Relaxed structures: F-43m BeTe(110) on Fm-3m MnS(100)

6 cells of BeTe(110) on 5 of MnS(100), with [1-10] along [01-3]; the film is strained by +1.8% and −3.8% in the plane and +1.3% along its normal. The learned potential PET-MAD placed the film on the substrate, for up to three pairs of terminations. DFT then relaxed up to 6 Å on each side of the interface, with the rest of the substrate held and the rest of the film rigid, and the same atoms of each slab alone.

The interface (60 Be, 70 Mn, 70 S and 60 Te atoms), relaxed in r2SCAN+rVV10:
260
Lattice="3.646 7.261 0 -14.5841 7.261 0 0 0 50.4" pbc="T T F"
S -1.824 1.75 6.545
S -9.116 5.382 6.545
S -5.47 5.382 6.545
S -1.824 5.382 6.545
S 1.822 5.382 6.545
S -12.762 9.01 6.545
S -9.116 9.01 6.545
S -5.47 9.01 6.545
S -1.824 9.01 6.545
S -9.116 12.643 6.545
Mn -3.648 3.568 6.732
Mn -0.002 3.568 6.732
Mn -10.94 7.199 6.73
Mn -7.294 7.199 6.73
Mn -3.648 7.199 6.73
Mn -0.002 7.199 6.73
Mn -10.941 10.829 6.732
Mn -7.295 10.829 6.732
Mn -3.648 10.829 6.732
Mn -10.94 14.46 6.73
Mn -1.824 1.754 9.164
S -3.647 3.567 9.248
S -0.001 3.567 9.248
Mn -9.116 5.384 9.164
Mn -5.47 5.384 9.164
Mn -1.824 5.384 9.164
Mn 1.822 5.384 9.164
S -10.938 7.198 9.246
S -7.292 7.198 9.246
S -3.646 7.198 9.246
S 0 7.198 9.246
Mn -12.762 9.015 9.164
Mn -9.116 9.015 9.164
Mn -5.47 9.015 9.164
Mn -1.824 9.015 9.164
S -10.939 10.828 9.248
S -7.292 10.828 9.248
S -3.647 10.828 9.248
Mn -9.116 12.645 9.164
S -10.938 14.459 9.246
S -1.823 1.753 11.821
Mn -3.646 3.568 11.821
Mn 0 3.568 11.821
S -9.115 5.383 11.821
S -5.469 5.383 11.821
S -1.823 5.383 11.821
S 1.823 5.383 11.821
Mn -10.938 7.199 11.821
Mn -7.292 7.199 11.821
Mn -3.646 7.199 11.821
Mn 0 7.199 11.821
S -12.761 9.014 11.821
S -9.115 9.014 11.821
S -5.469 9.014 11.821
S -1.823 9.014 11.821
Mn -10.938 10.829 11.821
Mn -7.292 10.829 11.821
Mn -3.646 10.829 11.821
S -9.115 12.644 11.821
Mn -10.938 14.46 11.821
Mn -1.823 1.768 14.393
S -3.646 3.584 14.393
S 0 3.584 14.393
Mn -9.115 5.399 14.393
Mn -5.469 5.399 14.393
Mn -1.823 5.399 14.393
Mn 1.823 5.399 14.393
S -10.938 7.214 14.393
S -7.292 7.214 14.393
S -3.646 7.214 14.393
S 0 7.214 14.393
Mn -12.761 9.03 14.393
Mn -9.115 9.03 14.393
Mn -5.469 9.03 14.393
Mn -1.823 9.03 14.393
S -10.938 10.845 14.393
S -7.292 10.845 14.393
S -3.646 10.845 14.393
Mn -9.115 12.66 14.393
S -10.938 14.475 14.393
S -1.823 1.784 16.966
Mn -3.646 3.599 16.966
Mn 0 3.599 16.966
S -9.115 5.415 16.966
S -5.469 5.415 16.966
S -1.823 5.415 16.966
S 1.823 5.415 16.966
Mn -10.938 7.23 16.966
Mn -7.292 7.23 16.966
Mn -3.646 7.23 16.966
Mn 0 7.23 16.966
S -12.761 9.045 16.966
S -9.115 9.045 16.966
S -5.469 9.045 16.966
S -1.823 9.045 16.966
Mn -10.938 10.86 16.966
Mn -7.292 10.86 16.966
Mn -3.646 10.86 16.966
S -9.115 12.676 16.966
Mn -10.938 14.491 16.966
Mn -9.114 5.409 19.4
S -3.64 3.589 19.493
S -3.655 7.231 19.522
S -0.001 7.207 19.532
S -10.932 10.838 19.506
S -10.931 14.487 19.5
Mn -1.815 1.766 19.595
S 0 3.585 19.561
Mn -5.483 5.378 19.572
Mn -1.812 5.398 19.631
Mn 1.816 5.379 19.599
S -10.886 7.198 19.613
S -7.325 7.189 19.583
Mn -9.094 9.049 19.592
Mn -1.829 9.031 19.607
S -7.23 10.895 19.617
S -3.713 10.869 19.634
Mn -9.101 12.674 19.595
Mn -12.757 9.021 19.65
Mn -5.481 9.019 19.681
Mn -0.003 0.022 21.968
Mn -3.634 3.64 21.959
Mn -3.655 7.262 22.003
Mn -10.916 10.893 21.992
S -1.829 1.793 22.135
Mn -0.023 3.64 22.14
S -5.488 5.38 22.056
S 1.857 5.399 22.143
Mn -7.295 7.22 22.12
Mn 0.032 7.243 22.059
S -1.778 9.037 22.14
S -9.076 9.082 22.1
S -9.118 12.735 22.097
S -1.857 5.45 22.223
Mn -10.934 7.321 22.204
S -5.5 9.021 22.245
S -12.761 9.06 22.215
Mn -3.629 10.819 22.24
Mn -7.316 10.931 22.181
S -9.058 5.445 23.057
Be -9.613 5.707 25.155
Te -0.155 3.357 25.357
Te -5.037 5.854 25.449
Te 1.597 6.998 25.404
Te -10.011 8.144 25.404
Te -3.216 9.487 25.404
Te -8.117 11.739 25.393
Be -8.09 9.445 25.934
Be -0.128 1.045 25.971
Be -4.984 3.548 26.025
Be 1.723 4.688 25.992
Be -3.146 7.174 25.994
Te -8.364 5.157 27.387
Be -1.303 3.94 27.486
Be -6.22 6.315 27.54
Be 0.528 7.563 27.534
Be -11.044 8.683 27.513
Be -4.385 10.022 27.499
Be -9.188 12.326 27.499
Te -3.422 2.727 27.583
Te -1.601 6.363 27.577
Te -13.176 7.496 27.566
Te -6.5 8.743 27.555
Te -11.329 11.134 27.58
Te -0.108 3.309 29.539
Be -9.508 5.712 29.496
Te -3.164 9.379 29.542
Be 0.192 0.879 29.581
Be -4.681 3.321 29.596
Be 2.019 4.512 29.581
Te -4.984 5.734 29.566
Te 1.717 6.937 29.566
Be -2.864 6.955 29.591
Te -9.834 8.133 29.561
Be -7.716 9.354 29.576
Te -7.999 11.775 29.558
Te -3.447 2.701 31.576
Be -1.327 3.909 31.578
Te -8.309 5.121 31.576
Be -6.188 6.329 31.578
Te -1.625 6.332 31.576
Te -13.17 7.542 31.576
Be 0.496 7.539 31.578
Be -11.049 8.749 31.578
Te -6.486 8.752 31.576
Be -4.365 9.96 31.578
Te -11.347 11.172 31.576
Be -9.226 12.38 31.578
Be 0.192 0.883 33.6
Be -4.669 3.304 33.6
Te -0.105 3.306 33.598
Be 2.015 4.514 33.6
Be -9.53 5.724 33.6
Te -4.967 5.726 33.598
Be -2.846 6.934 33.6
Te 1.718 6.937 33.598
Te -9.828 8.147 33.598
Be -7.707 9.354 33.6
Te -3.144 9.357 33.598
Te -8.005 11.777 33.598
Te -3.447 2.701 35.619
Be -1.327 3.909 35.621
Te -8.309 5.121 35.619
Be -6.188 6.329 35.621
Te -1.625 6.332 35.619
Te -13.17 7.542 35.619
Be 0.496 7.539 35.621
Be -11.049 8.749 35.621
Te -6.486 8.752 35.619
Be -4.365 9.96 35.621
Te -11.347 11.172 35.619
Be -9.226 12.38 35.621
Be 0.192 0.883 37.642
Be -4.669 3.304 37.642
Te -0.105 3.306 37.64
Be 2.015 4.514 37.642
Be -9.53 5.724 37.642
Te -4.967 5.726 37.64
Be -2.846 6.934 37.642
Te 1.718 6.937 37.64
Te -9.828 8.147 37.64
Be -7.707 9.354 37.642
Te -3.144 9.357 37.64
Te -8.005 11.777 37.64
Be -1.339 3.918 39.629
Be -6.2 6.338 39.629
Be 0.484 7.548 39.629
Be -11.062 8.759 39.629
Be -4.377 9.969 39.629
Be -9.239 12.389 39.629
Te -3.459 2.706 39.664
Te -8.321 5.127 39.664
Te -1.636 6.337 39.664
Te -13.182 7.547 39.664
Te -6.498 8.757 39.664
Te -11.359 11.178 39.664
Te -0.111 3.313 41.642
Te -4.972 5.733 41.642
Te 1.712 6.943 41.642
Te -9.834 8.153 41.642
Te -3.149 9.363 41.642
Te -8.011 11.784 41.642
Be 0.204 0.885 41.739
Be -4.657 3.305 41.739
Be 2.027 4.515 41.739
Be -9.518 5.725 41.739
Be -2.834 6.935 41.739
Be -7.695 9.356 41.739
Be -1.701 4.102 43.217
Be -6.562 6.522 43.217
Be 0.122 7.733 43.217
Be -11.423 8.943 43.217
Be -4.739 10.153 43.217
Be -9.601 12.573 43.217
Te -3.566 2.764 43.858
Te -8.427 5.185 43.858
Te -1.743 6.395 43.858
Te -13.288 7.605 43.858
Te -6.604 8.815 43.858
Te -11.465 11.235 43.858

The strained slab of F-43m BeTe(110) alone (60 Be and 60 Te atoms), relaxed in r2SCAN+rVV10:
120
Lattice="3.646 7.261 0 -14.5841 7.261 0 0 0 32" pbc="T T F"
Te -0.222 3.363 6.751
Te -5.083 5.785 6.752
Te 1.6 6.994 6.753
Te -9.944 8.205 6.752
Te -3.259 9.416 6.753
Te -8.122 11.838 6.752
Be -0.179 1.069 7.394
Be -5.038 3.492 7.392
Be 1.644 4.7 7.394
Be -9.901 5.912 7.394
Be -3.217 7.122 7.394
Be -8.079 9.544 7.393
Be -1.312 3.906 8.871
Be -6.173 6.327 8.87
Be 0.51 7.537 8.872
Be -11.036 8.747 8.87
Be -4.351 9.958 8.871
Be -9.213 12.378 8.871
Te -3.449 2.704 8.965
Te -8.311 5.126 8.966
Te -1.627 6.334 8.965
Te -13.173 7.544 8.965
Te -6.489 8.756 8.965
Te -11.35 11.174 8.965
Te -0.112 3.307 10.944
Te -4.973 5.728 10.944
Te 1.711 6.937 10.944
Te -9.835 8.149 10.943
Te -3.151 9.358 10.944
Te -8.013 11.778 10.944
Be 0.186 0.887 10.979
Be -4.675 3.308 10.979
Be 2.009 4.517 10.979
Be -9.538 5.728 10.98
Be -2.852 6.938 10.979
Be -7.714 9.359 10.979
Te -3.443 2.696 12.967
Be -1.323 3.904 12.969
Te -8.305 5.117 12.967
Be -6.184 6.324 12.969
Te -1.62 6.327 12.967
Te -13.166 7.537 12.967
Be 0.5 7.535 12.969
Be -11.045 8.745 12.969
Te -6.482 8.747 12.967
Be -4.361 9.955 12.969
Te -11.343 11.168 12.967
Be -9.222 12.375 12.969
Be 0.197 0.879 14.991
Be -4.665 3.299 14.991
Te -0.101 3.301 14.989
Be 2.02 4.509 14.991
Be -9.526 5.719 14.991
Te -4.963 5.722 14.989
Be -2.842 6.929 14.991
Te 1.722 6.932 14.989
Te -9.824 8.142 14.989
Be -7.703 9.35 14.991
Te -3.14 9.352 14.989
Te -8.001 11.773 14.989
Te -3.443 2.696 17.01
Be -1.323 3.904 17.012
Te -8.305 5.117 17.01
Be -6.184 6.324 17.012
Te -1.62 6.327 17.01
Te -13.166 7.537 17.01
Be 0.5 7.535 17.012
Be -11.045 8.745 17.012
Te -6.482 8.747 17.01
Be -4.361 9.955 17.012
Te -11.343 11.168 17.01
Be -9.222 12.375 17.012
Be 0.197 0.879 19.034
Be -4.665 3.299 19.034
Te -0.101 3.301 19.031
Be 2.02 4.509 19.034
Be -9.526 5.719 19.034
Te -4.963 5.722 19.031
Be -2.842 6.929 19.034
Te 1.722 6.932 19.031
Te -9.824 8.142 19.031
Be -7.703 9.35 19.034
Te -3.14 9.352 19.031
Te -8.001 11.773 19.031
Be -1.335 3.913 21.02
Be -6.196 6.334 21.02
Be 0.488 7.544 21.02
Be -11.058 8.754 21.02
Be -4.373 9.964 21.02
Be -9.235 12.384 21.02
Te -3.455 2.702 21.055
Te -8.317 5.122 21.055
Te -1.632 6.332 21.055
Te -13.178 7.542 21.055
Te -6.494 8.753 21.055
Te -11.355 11.173 21.055
Te -0.107 3.308 23.034
Te -4.968 5.728 23.034
Te 1.716 6.939 23.034
Te -9.83 8.149 23.034
Te -3.145 9.359 23.034
Te -8.007 11.779 23.034
Be 0.208 0.88 23.13
Be -4.653 3.3 23.13
Be 2.031 4.51 23.13
Be -9.514 5.721 23.13
Be -2.83 6.931 23.13
Be -7.691 9.351 23.13
Be -1.697 4.097 24.608
Be -6.558 6.518 24.608
Be 0.126 7.728 24.608
Be -11.419 8.938 24.608
Be -4.735 10.148 24.608
Be -9.596 12.569 24.608
Te -3.562 2.76 25.249
Te -8.423 5.18 25.249
Te -1.739 6.39 25.249
Te -13.284 7.6 25.249
Te -6.6 8.811 25.249
Te -11.461 11.231 25.249
